Relaxed crystal structures

Ta2O5 (C2/m), relaxed in HSE06:
{"group": "C2/m", "cell": {"a": 8.627, "b": 6.656, "c": 5.923, "beta": 131.86}, "sites": [["Ta", "4i", 0.2801, 0, 0.3794], ["O", "2a", 0, 0, 0], ["O", "4f", 0.25, 0.25, 0.5], ["O", "4i", 0.4089, 0, 0.2266]]}

Ta2O5 (Pnma), relaxed in r2SCAN:
{"group": "Pnma", "cell": {"a": 12.282, "b": 5.7, "c": 7.136}, "sites": [["Ta", "4c", 0.0553, 0.25, 0.3495], ["Ta", "4c", 0.3448, 0.25, 0.5324], ["O", "4b", 0, 0, 0.5], ["O", "8d", 0.12, 1.0113, 0.1683], ["O", "4c", 0.1965, 0.25, 0.4814], ["O", "4c", 0.4232, 0.25, 0.3111]]}

Ta2O5 (C2/c), relaxed in r2SCAN:
{"group": "C2/c", "cell": {"a": 8.089, "b": 7.967, "c": 7.599, "beta": 118.82}, "sites": [["Ta", "4b", 0, 0.5, 0], ["Ta", "4e", 0, 0.1138, 0.25], ["O", "4e", 0, 0.5469, 0.25], ["O", "8f", -0.0144, 0.2543, 0.0503], ["O", "8f", 0.2189, -0.0114, 0.3519]]}

Ta2O5 (I4/m), relaxed in r2SCAN:
{"group": "I4/m", "cell": {"a": 8.61, "c": 12.146}, "sites": [["Ta", "16i", 0.3112, 0.0157, 0.1558], ["O", "16i", 0.6501, -0.0002, 0.3248], ["O", "8h", 0.3317, 0.0062, 0], ["O", "16i", 0.1607, 0.1712, 0.1656]]}

Ta4O9 (C2/c), relaxed in HSE06:
{"group": "C2/c", "cell": {"a": 23.958, "b": 4.876, "c": 5.624, "beta": 109.65}, "sites": [["Ta", "8f", 0.0777, 0.2465, 0.3047], ["Ta", "8f", 0.1976, 0.2673, 0.8148], ["O", "4e", 0, 0.1053, 0.25], ["O", "8f", 0.0618, 0.4567, 0.0203], ["O", "8f", 0.1146, 0.057, 0.6793], ["O", "8f", 0.162, 0.4337, 0.4471], ["O", "8f", 0.2232, 0.0328, 0.1288]]}
